Relaxed point defects in AgGePS (Pca21)

Each is one defect in a periodic cell, named by the atoms that it adds and removes. Nearby atoms may have rearranged, and its site needn't be the most stable one. Unless it was free, the lattice is the bulk crystal's, which may come from another functional.

One S vacancy (Ag16Ge16P16S15, charge -2), loosely relaxed in r2SCAN:
63
Lattice="-6.7254 -8.0637 6.3559 6.7254 -8.0637 6.3559 -6.7254 8.0637 6.3559" pbc="T T T"
S 0.183 -2.98 2.468
Ge -0.615 -0.993 2.976
P -3.918 0.955 5.349
P -0.591 -0.96 5.385
S -0.254 -5.054 5.659
S -3.722 -2.903 5.681
Ge -6.127 -7.075 6.14
Ge 0.533 -7.092 6.124
Ag 4.108 -5.231 6.224
Ge -2.805 -0.95 6.17
Ge -6.135 0.971 6.187
Ag -2.677 -5.27 6.283
Ag -2.643 2.832 6.267
Ag -6.096 5.299 6.323
Ag 0.722 -2.768 6.369
Ag -5.987 -2.709 6.931
P -2.768 -8.954 8.546
P 3.887 -9.003 8.512
P -6.152 -7.185 8.545
P -2.836 -0.959 8.532
P -6.142 0.906 8.527
P 0.556 -7.124 8.563
S 0.184 -10.944 8.804
S -3.234 -5.093 8.804
S 3.648 -5.144 8.759
S -3.008 2.928 8.804
S 0.289 -2.932 8.864
Ge -6.93 -1.329 8.993
Ge 2.751 -7.091 9.33
Ag -4.413 -2.794 9.323
Ge -0.59 -0.973 9.332
Ge -3.929 0.992 9.296
Ag -4.087 -10.824 9.413
Ge -0.599 -8.964 9.447
Ge -3.959 -7.114 9.354
Ag -0.77 -5.258 9.443
Ag 2.608 -10.839 9.526
Ag -7.45 2.686 9.536
Ag -7.521 -5.52 9.653
P -7.348 -0.809 11.471
P -3.913 -7.136 11.714
P -0.609 -0.882 11.72
P -10.666 0.928 11.684
P -3.937 1.003 11.666
S -3.598 -10.975 11.93
P -0.489 -9.085 11.867
S -3.699 -2.866 11.856
S -0.285 -5.152 11.969
S -6.886 -5.1 12.025
S -10.401 -2.945 11.975
S -0.134 -13.091 12.108
Ge -2.741 -9.036 12.537
Ge -6.129 -7.121 12.518
Ge -9.465 -0.981 12.473
Ge -2.851 -0.912 12.46
Ag -2.74 -5.188 12.642
Ag -6.129 -2.536 12.693
P -2.563 -9.09 14.852
P -6.084 -7.184 14.899
S -3.154 -5.159 15.157
Ge -3.814 -7.207 15.675
Ag -3.958 -10.835 15.806
Ag -7.283 -5.299 15.945

One P vacancy (Ag16Ge16P15S16, charge -3), relaxed in r2SCAN:
63
Lattice="-6.7254 -8.0637 6.3559 6.7254 -8.0637 6.3559 -6.7254 8.0637 6.3559" pbc="T T T"
S 0.188 -2.929 2.51
Ge -0.348 -0.714 2.816
P -0.591 -0.943 5.301
P -3.906 0.921 5.317
S -0.219 -5.154 5.613
S -3.61 -2.918 5.61
Ag 4.206 -5.277 6.115
Ge -2.741 -0.969 6.142
Ge -6.12 0.946 6.132
Ge 0.601 -7.111 6.15
Ag -2.555 2.784 6.229
Ag -2.686 -5.311 6.315
Ag -6.065 -2.821 6.324
Ag 0.702 -2.774 6.289
Ag -6.057 5.36 6.394
Ge -6.112 -7.077 6.523
P 3.987 -9.076 8.536
P -2.877 -8.84 8.547
P 0.567 -7.167 8.533
P -2.806 -0.955 8.523
P -6.162 0.914 8.531
S 3.503 -5.242 8.62
S -3.187 2.901 8.744
S 0.155 -11.003 8.831
S -2.987 -5.077 8.817
S -6.519 -2.946 8.843
S 0.281 -2.934 8.801
Ge -4.311 -6.91 9.162
Ge -0.675 -9.012 9.303
Ge 2.788 -7.242 9.278
Ge -3.951 0.922 9.329
Ag -4.077 -10.782 9.438
Ag -4.042 -2.854 9.431
Ge -7.318 -0.957 9.35
Ge -0.595 -0.992 9.369
Ag 2.619 -10.892 9.453
Ag -7.426 2.798 9.451
Ag -0.614 -5.305 9.554
Ag -7.959 -4.824 9.907
P -0.559 -9.001 11.7
P -3.906 -7.173 11.655
P -7.27 -0.949 11.733
P -0.54 -0.839 11.71
P -10.691 0.893 11.713
P -3.91 0.908 11.707
S -0.105 -13.196 11.907
S -3.567 -10.996 11.962
S -6.788 -5.174 12.018
S -0.196 -5.128 12.032
S -10.307 -2.927 12.026
S -3.576 -2.935 11.953
Ge -2.776 -9.002 12.498
Ge -6.075 -7.229 12.513
Ge -2.721 -0.982 12.519
Ge -9.494 -0.924 12.542
Ag -2.668 -5.311 12.64
Ag -5.959 -2.755 12.748
P -2.79 -9.022 14.895
P -6.165 -7.179 14.89
S -3.154 -5.184 15.155
Ge -3.96 -7.153 15.725
Ag -7.497 -5.334 15.819
Ag -4 -10.914 15.885

One P vacancy (Ag16Ge16P15S16, charge +1), loosely relaxed in r2SCAN:
63
Lattice="-6.7254 -8.0637 6.3559 6.7254 -8.0637 6.3559 -6.7254 8.0637 6.3559" pbc="T T T"
S 0.152 -2.85 2.442
Ge -0.519 -0.782 2.921
P -0.56 -0.95 5.33
P -3.922 0.963 5.346
S -0.228 -5.122 5.609
S -3.588 -2.907 5.667
Ge 0.593 -7.091 6.143
Ag 4.186 -5.206 6.126
Ge -6.139 0.934 6.133
Ge -2.761 -0.925 6.159
Ge -6.084 -7.146 6.26
Ag -6.068 -2.901 6.331
Ag -2.573 2.802 6.28
Ag -5.958 5.209 6.348
Ag -2.64 -5.277 6.352
Ag 0.678 -2.786 6.371
P -2.835 -9.042 8.521
P 3.931 -9.001 8.541
P 0.519 -7.117 8.532
P -2.818 -0.959 8.548
P -6.174 0.953 8.521
S 3.545 -5.216 8.617
S 0.314 -10.933 8.733
S -3.182 -5.21 8.815
S -6.509 -2.934 8.825
S 0.22 -2.918 8.844
S -3.157 2.905 8.777
Ge -0.612 -9.014 9.328
Ge -4.081 -7.175 9.307
Ge 2.74 -7.151 9.319
Ge -7.318 -0.936 9.328
Ge -3.965 0.93 9.334
Ag -4.143 -10.896 9.436
Ge -0.608 -0.94 9.386
Ag -0.737 -5.229 9.485
Ag -4.065 -2.878 9.478
Ag -7.424 2.829 9.478
Ag 2.678 -10.852 9.563
Ag -7.918 -4.785 9.899
P -0.54 -9.05 11.71
P -3.891 -7.149 11.705
P -7.273 -0.929 11.707
P -10.604 0.916 11.738
P -3.913 0.953 11.71
P -0.537 -0.964 11.762
S -0.119 -13.277 11.886
S -10.293 -2.949 11.938
S -3.625 -10.987 11.955
S -0.26 -5.166 11.97
S -6.829 -5.147 12.045
S -3.489 -2.936 11.959
Ge -2.761 -9.041 12.495
Ge -6.098 -7.173 12.537
Ge -9.481 -0.981 12.507
Ge -2.759 -0.936 12.519
Ag -5.897 -2.738 12.571
Ag -2.658 -5.299 12.74
P -2.804 -9.027 14.888
P -6.162 -7.13 14.919
S -3.155 -5.138 15.191
Ge -3.95 -7.133 15.721
Ag -7.429 -5.141 15.692
Ag -4.034 -10.947 15.778

One P vacancy (Ag16Ge16P15S16, charge -1), loosely relaxed in r2SCAN:
63
Lattice="-6.7254 -8.0637 6.3559 6.7254 -8.0637 6.3559 -6.7254 8.0637 6.3559" pbc="T T T"
S 0.199 -2.84 2.47
Ge -0.287 -0.717 2.99
P -3.903 0.944 5.327
P -0.537 -0.945 5.381
S -0.241 -5.134 5.611
S -3.559 -2.939 5.646
Ge 0.594 -7.103 6.139
Ag 4.222 -5.275 6.127
Ge -2.756 -0.956 6.146
Ge -6.127 0.969 6.122
Ag -2.523 2.813 6.183
Ag -6.032 -2.837 6.307
Ag 0.734 -2.803 6.338
Ag -6.052 5.317 6.315
Ag -2.643 -5.345 6.379
Ge -6.15 -7.023 6.468
P -2.843 -9.067 8.525
P 4.102 -8.938 8.532
P 0.529 -7.115 8.53
P -2.831 -0.984 8.534
P -6.18 0.961 8.519
S 3.499 -5.191 8.616
S -3.143 2.862 8.701
S 0.349 -10.919 8.804
S -3.399 -5.356 8.804
S 0.159 -2.958 8.811
S -6.514 -2.909 8.82
Ge -0.619 -9.006 9.325
Ge 2.773 -7.165 9.294
Ge -7.329 -0.932 9.336
Ge -3.963 0.916 9.32
Ge -4.274 -7.354 9.395
Ag -0.9 -5.28 9.41
Ge -0.626 -0.969 9.374
Ag -4.082 -10.965 9.453
Ag 2.795 -10.786 9.508
Ag -4.052 -2.919 9.476
Ag -7.45 2.838 9.466
Ag -7.941 -4.767 9.874
P -0.537 -9.008 11.714
P -7.286 -0.936 11.718
P -0.513 -0.822 11.706
P -10.697 0.907 11.723
P -3.916 0.937 11.701
S -0.118 -13.159 11.848
P -3.879 -7.163 11.758
S -0.208 -5.134 11.902
S -3.574 -11.01 11.972
S -6.762 -5.157 11.984
S -10.32 -2.94 11.963
S -3.525 -2.916 11.983
Ge -2.752 -9.045 12.523
Ge -9.52 -0.946 12.495
Ge -2.692 -0.938 12.494
Ge -6.075 -7.183 12.575
Ag -2.606 -5.273 12.69
Ag -5.937 -2.725 12.67
P -2.815 -9.026 14.91
P -6.178 -7.149 14.927
S -3.176 -5.158 15.155
Ge -3.966 -7.141 15.734
Ag -7.441 -5.19 15.736
Ag -4.099 -10.916 15.816

One P vacancy (Ag16Ge16P15S16, charge -2, atomic moments summing to 0.7 μB), relaxed in r2SCAN:
63
Lattice="-6.7254 -8.0637 6.3559 6.7254 -8.0637 6.3559 -6.7254 8.0637 6.3559" pbc="T T T"
S 0.177 -2.885 2.496
Ge -0.345 -0.715 2.914
P -0.565 -0.949 5.348
P -3.905 0.933 5.323
S -0.226 -5.14 5.613
S -3.59 -2.92 5.628
Ge 0.598 -7.104 6.144
Ag 4.217 -5.272 6.118
Ge -2.746 -0.959 6.149
Ge -6.123 0.961 6.128
Ag -2.543 2.796 6.217
Ag -2.668 -5.312 6.328
Ag -6.057 -2.828 6.32
Ag 0.723 -2.789 6.314
Ag -6.048 5.346 6.367
Ge -6.124 -7.037 6.49
P -2.853 -8.962 8.534
P 4.019 -9.009 8.532
P 0.541 -7.138 8.531
P -2.812 -0.965 8.533
P -6.172 0.931 8.525
S 3.502 -5.218 8.615
S -3.174 2.886 8.727
S 0.249 -10.968 8.812
S -3.178 -5.222 8.811
S -6.516 -2.937 8.835
S 0.225 -2.946 8.81
Ge -0.641 -9.013 9.313
Ge -4.289 -7.157 9.283
Ge 2.771 -7.2 9.286
Ge -7.322 -0.952 9.342
Ge -3.96 0.919 9.327
Ag -4.094 -10.869 9.44
Ag -4.039 -2.893 9.429
Ge -0.604 -0.979 9.377
Ag 2.701 -10.854 9.479
Ag -0.74 -5.277 9.496
Ag -7.435 2.811 9.462
Ag -7.951 -4.81 9.893
P -0.545 -9.002 11.705
P -3.89 -7.162 11.71
P -7.277 -0.942 11.726
P -0.524 -0.824 11.717
P -10.689 0.903 11.714
P -3.912 0.927 11.705
S -0.11 -13.172 11.863
S -3.57 -11.002 11.962
S -6.779 -5.168 12.004
S -0.199 -5.124 11.981
S -10.314 -2.934 11.999
S -3.549 -2.92 11.953
Ge -2.762 -9.024 12.504
Ge -6.073 -7.209 12.541
Ge -2.711 -0.956 12.506
Ge -9.505 -0.934 12.517
Ag -2.645 -5.279 12.659
Ag -5.944 -2.742 12.706
P -2.8 -9.027 14.897
P -6.164 -7.167 14.907
S -3.158 -5.172 15.155
Ge -3.956 -7.149 15.727
Ag -7.478 -5.278 15.769
Ag -4.04 -10.919 15.859

One Ge vacancy (Ag16Ge15P16S16, charge -4), relaxed in r2SCAN:
63
Lattice="-6.7254 -8.0637 6.3559 6.7254 -8.0637 6.3559 -6.7254 8.0637 6.3559" pbc="T T T"
S 0.249 -2.903 2.41
Ge -0.628 -0.978 3.101
P -0.595 -0.633 5.382
P -3.913 0.923 5.382
S -3.735 -2.973 5.617
S -0.161 -5.054 5.659
Ge 0.596 -7.06 6.141
Ge -2.724 -1.05 6.066
Ge -6.14 0.979 6.132
Ag -2.232 2.606 6.142
Ge -6.127 -7.126 6.227
Ag 4.058 -5.25 6.299
Ag -2.626 -5.234 6.252
Ag 0.628 -2.549 6.266
Ag -5.964 5.266 6.257
Ag -6.14 -2.804 6.393
P 3.913 -9.009 8.54
P 0.56 -7.101 8.537
P -2.745 -0.982 8.496
P -6.145 0.955 8.528
P -2.815 -8.973 8.566
P -6.195 -7.136 8.597
S -3.119 2.871 8.682
S 0.183 -10.966 8.789
S -3.149 -5.157 8.771
S 3.636 -5.176 8.808
S 0.262 -2.915 8.818
S -6.524 -2.901 8.864
Ge -0.594 -9.001 9.347
Ge -7.347 -0.915 9.302
Ge -0.496 -0.873 9.313
Ge -3.909 0.909 9.273
Ag 2.644 -10.912 9.432
Ge 2.768 -7.125 9.359
Ag -4.019 -10.913 9.524
Ge -3.973 -7.104 9.471
Ag -0.718 -5.227 9.496
Ag -4.042 -2.811 9.513
Ag -7.398 2.833 9.514
Ag -7.454 -5.32 9.817
P -0.563 -8.979 11.722
P -7.302 -0.859 11.699
P -0.556 -0.926 11.724
P -10.654 0.943 11.731
P -3.914 0.933 11.68
P -4.296 -7.22 11.769
S -0.232 -13.238 11.949
S -3.594 -10.977 12.022
S -0.318 -5.129 12.019
S -10.233 -2.944 12.027
S -3.622 -2.904 12.031
S -6.577 -5.133 12.081
Ge -2.848 -8.899 12.419
Ge -2.765 -0.957 12.517
Ge -9.504 -0.929 12.541
Ag -2.813 -5.452 12.595
Ag -6.203 -2.786 12.56
P -6.118 -7.2 14.651
P -2.812 -8.958 14.853
S -3.107 -5.186 15.167
Ge -4.074 -7.124 15.682
Ag -7.371 -5.418 15.772
Ag -4.019 -10.85 15.873

One Ge vacancy (Ag16Ge15P16S16, charge -3, atomic moments summing to 0.7 μB), loosely relaxed in r2SCAN:
63
Lattice="-6.7254 -8.0637 6.3559 6.7254 -8.0637 6.3559 -6.7254 8.0637 6.3559" pbc="T T T"
S 0.253 -2.924 2.397
Ge -0.616 -1 3.084
P -0.565 -0.658 5.371
P -3.911 0.911 5.37
S -3.755 -2.943 5.606
S -0.193 -5.087 5.657
Ge 0.602 -7.078 6.14
Ge -2.707 -1.045 6.079
Ge -6.141 0.953 6.138
Ag -2.27 2.638 6.113
Ge -6.132 -7.115 6.21
Ag -5.964 5.251 6.245
Ag -2.664 -5.207 6.261
Ag 4.058 -5.234 6.306
Ag 0.609 -2.593 6.281
Ag -6.156 -2.76 6.39
P 3.916 -9.022 8.531
P 0.566 -7.112 8.538
P -2.743 -0.98 8.5
P -6.139 0.948 8.529
P -2.845 -8.963 8.582
P -6.212 -7.142 8.575
S -3.071 2.876 8.667
S 0.146 -10.977 8.771
S 3.648 -5.173 8.819
S -3.163 -5.146 8.785
S 0.255 -2.92 8.822
S -6.538 -2.92 8.871
Ge -0.618 -9.002 9.34
Ge 2.779 -7.135 9.348
Ge -7.342 -0.926 9.306
Ge -0.496 -0.876 9.309
Ge -3.895 0.923 9.26
Ag 2.609 -10.908 9.418
Ag -4.019 -10.936 9.499
Ge -4.009 -7.078 9.462
Ag -0.721 -5.238 9.473
Ag -4.061 -2.799 9.489
Ag -7.39 2.821 9.508
Ag -7.488 -5.379 9.839
P -0.648 -8.963 11.723
P -7.29 -0.893 11.707
P -0.539 -0.927 11.718
P -10.652 0.942 11.745
P -3.907 0.955 11.669
P -4.282 -7.065 11.789
S -0.228 -13.217 11.962
S -3.625 -10.953 12.014
S -0.274 -5.146 11.989
S -10.215 -2.956 12.033
S -3.563 -2.894 11.997
S -6.553 -5.2 12.081
Ge -2.934 -8.883 12.473
Ge -9.498 -0.932 12.548
Ge -2.744 -0.934 12.509
Ag -2.724 -5.384 12.642
Ag -6.075 -2.817 12.566
P -6.101 -7.213 14.635
P -2.825 -8.954 14.886
S -3.108 -5.172 15.189
Ge -4.073 -7.109 15.701
Ag -7.349 -5.456 15.812
Ag -4.038 -10.852 15.89

One interstitial S atom (Ag16Ge16P16S17, charge -2), loosely relaxed in r2SCAN:
65
Lattice="-6.7254 -8.0637 6.3559 6.7254 -8.0637 6.3559 -6.7254 8.0637 6.3559" pbc="T T T"
S 0.3 -2.963 2.387
Ge -0.595 -1.045 2.967
S 0.697 -5.087 5.016
P -0.554 -0.979 5.37
P -3.867 0.985 5.394
Ag -1.662 -4.226 5.461
S -3.627 -2.836 5.619
Ge -6.092 -7.21 6.172
Ge 0.312 -6.983 6.191
Ge -2.759 -0.896 6.192
Ge -6.094 0.898 6.152
Ag -6.022 5.148 6.228
Ag 4.09 -5.466 6.31
Ag -6.083 -2.912 6.34
Ag 0.714 -2.836 6.349
Ag -2.579 2.832 6.345
S -1.711 -6.243 6.935
P -6.177 0.884 8.527
P 3.923 -9.06 8.565
P -2.846 -9.017 8.587
P -6.222 -7.208 8.567
P 0.606 -7.077 8.592
P -2.854 -0.949 8.579
S 0.106 -10.981 8.776
S 3.574 -5.18 8.799
S -6.581 -2.959 8.81
S 0.179 -2.97 8.821
S -3.16 2.884 8.822
S -3.542 -5.061 9.039
Ag -7.595 2.803 9.245
Ge -0.615 -8.957 9.326
Ge 2.806 -7.17 9.372
Ge -4.027 -7.125 9.401
Ag -0.999 -5.236 9.375
Ge -7.366 -0.982 9.358
Ge -0.64 -0.998 9.367
Ge -3.978 0.937 9.447
Ag 2.502 -10.833 9.476
Ag -7.481 -5.347 9.535
Ag -4.002 -10.907 9.601
Ag -4.229 -2.665 9.667
P -0.522 -9.049 11.709
P -7.261 -0.983 11.724
P -0.562 -1.013 11.738
P -3.907 -7.208 11.778
P -4.007 0.782 11.798
P -10.572 1.027 11.803
S -0.24 -5.238 11.887
S -0.218 -13.295 12.004
S -6.884 -5.17 11.998
S -10.283 -2.937 12.028
S -3.523 -11.055 12.089
S -3.523 -3.044 12.063
Ge -6.123 -7.165 12.537
Ge -2.769 -1.026 12.526
Ge -9.479 -0.932 12.546
Ge -2.729 -9.072 12.56
Ag -5.96 -2.813 12.649
Ag -2.601 -5.372 12.778
P -2.845 -9.037 14.928
P -6.226 -7.187 14.901
S -3.306 -5.198 15.221
Ge -4.055 -7.216 15.787
Ag -4.1 -10.921 15.904
Ag -7.454 -5.314 15.875

One interstitial S atom (Ag16Ge16P16S17, charge -1, atomic moments summing to 0.7 μB), loosely relaxed in r2SCAN:
65
Lattice="-6.7254 -8.0637 6.3559 6.7254 -8.0637 6.3559 -6.7254 8.0637 6.3559" pbc="T T T"
S 0.277 -2.938 2.386
Ge -0.586 -1.009 2.978
S 0.641 -5.078 5.021
P -0.563 -0.958 5.383
P -3.88 0.995 5.403
Ag -1.678 -4.222 5.473
S -3.639 -2.834 5.629
Ge -6.113 0.892 6.136
Ge -6.099 -7.177 6.174
Ge 0.315 -6.969 6.205
Ge -2.771 -0.89 6.197
Ag -6.04 5.142 6.226
Ag 4.07 -5.427 6.298
Ag -6.088 -2.92 6.345
Ag 0.692 -2.818 6.371
Ag -2.56 2.819 6.351
S -1.739 -6.186 7.045
P -6.184 0.914 8.51
P -2.844 -9.043 8.575
P 3.937 -9.05 8.561
P -6.193 -7.173 8.564
P 0.658 -7.176 8.589
P -2.86 -0.941 8.581
S 0.14 -11.01 8.755
S 3.596 -5.169 8.798
S 0.149 -2.989 8.833
S -6.57 -2.945 8.817
S -3.161 2.892 8.819
S -3.429 -5.07 9.188
Ag -7.614 2.822 9.245
Ge -0.618 -9.023 9.336
Ag -0.928 -5.437 9.322
Ge -7.359 -0.961 9.345
Ge -4.007 -7.158 9.414
Ge 2.85 -7.149 9.387
Ge -0.644 -1.003 9.365
Ge -3.983 0.949 9.434
Ag 2.526 -10.822 9.492
Ag -4.036 -10.913 9.587
Ag -7.453 -5.312 9.551
Ag -4.232 -2.666 9.666
P -0.538 -9.069 11.718
P -0.543 -0.993 11.738
P -7.285 -0.943 11.715
P -3.906 -7.224 11.789
S -0.25 -5.242 11.834
P -4.014 0.807 11.788
P -10.603 0.958 11.756
S -0.232 -13.282 11.995
S -6.868 -5.157 12.015
S -10.3 -2.974 12.008
S -3.556 -11.064 12.076
S -3.505 -3.008 12.063
Ge -6.117 -7.156 12.549
Ge -9.502 -0.984 12.53
Ge -2.759 -0.99 12.523
Ge -2.747 -9.095 12.565
Ag -5.95 -2.766 12.613
Ag -2.599 -5.362 12.752
P -2.84 -9.057 14.931
P -6.227 -7.189 14.917
S -3.314 -5.189 15.186
Ge -4.038 -7.209 15.746
Ag -4.132 -10.925 15.885
Ag -7.458 -5.304 15.862

One interstitial P atom (Ag16Ge16P17S16, charge +1), loosely relaxed in r2SCAN:
65
Lattice="-6.7254 -8.0637 6.3559 6.7254 -8.0637 6.3559 -6.7254 8.0637 6.3559" pbc="T T T"
S 0.186 -2.892 2.399
Ge -0.7 -0.982 3.017
S 0.565 -5.151 5.193
P -3.939 1.042 5.335
Ag -1.739 -4.256 5.415
P -0.588 -0.94 5.402
S -3.647 -2.768 5.649
Ge -6.137 0.925 6.147
Ge 0.64 -7.152 6.153
Ag 4.16 -5.33 6.231
Ge -2.794 -0.814 6.173
Ag -5.98 5.136 6.249
Ge -6.2 -7.146 6.297
Ag -6.082 -2.844 6.4
Ag 0.625 -2.817 6.395
Ag -2.571 2.759 6.382
P -2.453 -6.202 6.712
S -3.351 -5.362 8.428
P 3.836 -9.033 8.543
P 0.465 -7.083 8.522
P -6.18 0.885 8.529
P -2.877 -9.192 8.618
P -2.816 -0.893 8.551
P -6.283 -7.141 8.663
S 3.539 -5.149 8.709
S 0.112 -10.998 8.77
S -3.197 2.925 8.836
S -6.54 -2.99 8.864
S 0.147 -2.958 8.859
Ag -7.527 2.81 9.224
Ge -0.653 -9.017 9.34
Ge 2.707 -7.09 9.3
Ge -4.061 -7.323 9.385
Ge -7.333 -0.993 9.36
Ge -0.612 -0.956 9.375
Ge -3.98 0.953 9.389
Ag 2.45 -10.752 9.549
Ag -0.897 -5.237 9.473
Ag -4.162 -2.651 9.535
Ag -7.579 -5.271 9.625
Ag -4.182 -10.97 9.683
P -0.552 -9.036 11.727
P -3.914 -7.139 11.748
P -7.276 -0.972 11.741
P -0.508 -1.002 11.76
P -3.857 0.81 11.757
S -10.284 -3.098 11.948
S -3.525 -3.046 11.939
P -10.668 0.733 11.893
S -0.126 -13.238 11.974
S -0.332 -5.208 11.961
S -3.597 -10.994 12.134
S -6.889 -5.16 12.056
Ge -2.729 -1.072 12.519
Ge -2.757 -9.021 12.562
Ge -6.11 -7.145 12.564
Ge -9.487 -1.172 12.597
Ag -5.936 -2.805 12.669
Ag -2.687 -5.32 12.88
P -2.824 -9.006 14.957
P -6.165 -7.145 14.965
S -3.261 -5.094 15.338
Ag -4.118 -10.891 15.833
Ge -3.961 -7.118 15.788
Ag -7.507 -5.299 15.854

One interstitial P atom (Ag16Ge16P17S16, charge +3), loosely relaxed in r2SCAN:
65
Lattice="-6.7254 -8.0637 6.3559 6.7254 -8.0637 6.3559 -6.7254 8.0637 6.3559" pbc="T T T"
S 0.222 -2.88 2.434
Ge -0.588 -0.925 2.982
P -0.554 -0.964 5.364
P -3.926 0.911 5.374
S -0.103 -5.127 5.637
S -3.666 -2.992 5.815
Ag -2.486 -5.35 5.948
Ge -6.147 -7.15 6.128
Ge 0.641 -7.13 6.175
Ag 0.856 -2.757 6.222
Ge -6.131 0.976 6.207
Ge -2.734 -0.885 6.262
Ag -2.588 2.746 6.302
Ag -5.879 5.274 6.336
Ag 4.222 -5.232 6.392
Ag -6.728 -2.975 6.378
P -4.393 -4.183 7.419
P -2.819 -8.996 8.524
P 3.937 -9.017 8.538
P 0.558 -7.138 8.548
P -6.199 -7.044 8.51
P -2.807 -0.918 8.625
P -6.19 0.941 8.578
S -2.87 -5.14 8.732
S 0.166 -2.887 8.671
S -3.33 2.949 8.728
S 3.498 -5.153 8.807
S 0.131 -11.005 8.905
S -6.564 -2.932 8.915
Ag 2.583 -10.937 9.087
Ge -3.996 -7.152 9.313
Ge 2.763 -7.153 9.339
Ge -0.614 -8.993 9.354
Ge -7.365 -0.895 9.376
Ge -0.566 -0.938 9.356
Ge -3.998 0.972 9.387
Ag -4.112 -10.813 9.543
Ag -7.573 -5.296 9.513
Ag -4.078 -2.89 9.528
Ag -7.383 2.853 9.53
Ag -0.264 -5.165 9.66
S -0.216 -13.314 11.698
P -0.579 -8.929 11.724
P -3.939 -7.073 11.687
P -0.525 -1.006 11.731
P -7.255 -0.941 11.742
P -10.662 0.861 11.697
P -3.865 0.997 11.755
S -10.233 -2.971 11.936
S -3.475 -10.966 11.971
S -6.923 -5.128 11.953
S -3.65 -2.887 11.961
S -0.225 -5.097 12.114
Ge -2.78 -8.948 12.507
Ge -6.148 -7.105 12.495
Ge -9.473 -0.999 12.499
Ge -2.75 -0.929 12.5
Ag -2.678 -5.237 12.682
Ag -6.047 -2.806 12.801
P -2.846 -9.014 14.888
P -6.178 -7.109 14.869
S -3.083 -5.145 15.195
Ag -7.655 -5.31 15.562
Ge -3.969 -7.102 15.67
Ag -4.175 -10.852 15.848

One interstitial P atom (Ag16Ge16P17S16, charge -1), loosely relaxed in r2SCAN:
65
Lattice="-6.7254 -8.0637 6.3559 6.7254 -8.0637 6.3559 -6.7254 8.0637 6.3559" pbc="T T T"
S 0.203 -2.795 2.309
Ge -0.593 -0.834 2.918
Ag 2.119 -3.431 3.679
P -0.582 -0.911 5.293
P -3.899 1.015 5.361
S -0.261 -5.141 5.74
S -3.611 -2.863 5.651
Ge -6.218 -7.012 6.048
Ge -2.782 -0.893 6.129
Ge 0.523 -7.153 6.2
Ge -6.091 0.979 6.199
Ag -6.076 5.319 6.163
Ag -2.737 -5.262 6.282
Ag 4.056 -5.321 6.344
Ag 0.602 -2.736 6.335
Ag -2.603 2.862 6.377
Ag -5.978 -2.862 6.529
P -2.578 -8.032 8.155
P -6.364 -6.922 8.426
P 3.942 -8.915 8.511
P -2.752 -0.913 8.505
P 0.452 -7.287 8.591
P -6.106 0.965 8.561
S -3.214 -4.816 8.745
S 3.288 -5.07 8.768
S 0.289 -2.906 8.855
S -3.089 2.908 8.868
S -6.558 -2.87 8.958
Ge -4.183 -6.742 9.182
P -2.487 -9.863 9.265
Ge 2.675 -7.1 9.328
Ge -7.424 -0.862 9.306
Ge -0.539 -0.921 9.264
Ge -3.916 0.928 9.34
Ag -7.758 -5.14 9.412
Ag 3.118 -10.924 9.524
Ge -0.206 -9.407 9.48
Ag -0.79 -5.296 9.459
Ag -4.132 -2.602 9.522
Ag -7.231 2.875 9.578
Ge -2.738 -9.128 11.522
P -3.944 -7.088 11.502
P -10.761 1.054 11.543
P -0.611 -0.861 11.647
P -7.404 -0.885 11.676
P -3.983 0.927 11.727
P -0.391 -9.052 11.804
S -0.313 -13.104 11.906
S -6.94 -5.15 11.854
S -0.211 -5.15 11.939
S -3.626 -2.903 11.994
S -10.347 -2.871 12.06
S -3.631 -10.992 12.307
Ge -6.121 -7.111 12.423
Ge -9.654 -0.81 12.373
Ag -2.675 -5.3 12.547
Ge -2.807 -0.938 12.492
Ag -6.131 -2.74 12.589
P -2.758 -8.88 14.661
P -6.114 -7.097 14.787
S -2.917 -5.153 15.054
S -5.971 -3.15 15.085
Ge -3.866 -7.087 15.538
Ag -7.328 -5.221 15.729
Ag -3.965 -10.588 15.921

One interstitial P atom (Ag16Ge16P17S16, charge -3), loosely relaxed in r2SCAN:
65
Lattice="-6.7254 -8.0637 6.3559 6.7254 -8.0637 6.3559 -6.7254 8.0637 6.3559" pbc="T T T"
S 0.146 -2.895 2.467
Ge -0.679 -0.903 2.918
S 0.433 -5.051 5.34
S -3.742 -2.547 5.348
P -0.664 -0.856 5.327
P -4.014 1.125 5.315
Ag -1.828 -4.117 5.63
P -2.34 -6.91 5.772
Ge -5.794 -7.019 5.978
Ge 0.157 -7.194 6.103
Ge -2.85 -0.713 6.114
Ag -6.115 -2.915 6.213
Ge -6.185 0.942 6.213
Ag 3.963 -5.493 6.278
Ag 0.603 -2.648 6.342
Ag -2.753 2.977 6.3
Ag -6.247 5.414 6.325
P -3.602 -5.512 6.772
P 3.865 -8.989 8.408
P -6.224 -7.152 8.465
P 0.449 -7.145 8.488
P -2.891 -0.949 8.482
P -6.25 0.82 8.588
P -2.851 -9.207 8.685
S -6.481 -3.049 8.711
S 3.52 -5.149 8.77
S 0.151 -2.94 8.8
S -3.266 2.858 8.804
S 0.032 -11.032 8.892
S -3.104 -5.397 8.874
Ag 2.514 -10.868 9.147
Ge 2.685 -7.123 9.258
Ge -0.685 -0.94 9.319
Ge -0.665 -9.008 9.415
Ge -4.115 -7.365 9.423
Ag -4.067 -2.876 9.442
Ge -7.351 -1.134 9.401
Ge -4.054 0.885 9.401
Ag -7.477 -5.31 9.457
Ag -7.603 2.725 9.469
Ag -0.574 -5.249 9.612
Ag -4.189 -11.008 9.7
P -0.658 -0.781 11.645
P -4.149 0.792 11.737
P -0.612 -8.99 11.776
P -4.03 -7.209 11.779
P -7.096 -1.366 11.758
S -3.503 -3.071 11.89
S -0.376 -13.228 11.971
S -7.039 -5.141 11.974
S -10.506 -2.837 12.037
S -0.301 -5.136 12.107
S -3.621 -10.998 12.175
Ge -2.818 -1.001 12.362
Ge -6.255 -7.111 12.569
Ge -2.806 -9.02 12.669
Ag -2.724 -5.407 12.732
Ge -9.288 -1.1 12.661
Ag -5.761 -3.1 12.91
P -6.171 -7.208 14.874
P -2.826 -8.918 15.034
S -3.278 -5.166 15.195
Ag -4.101 -10.838 15.854
Ag -7.565 -5.467 15.867
Ge -4.028 -7.097 16.198
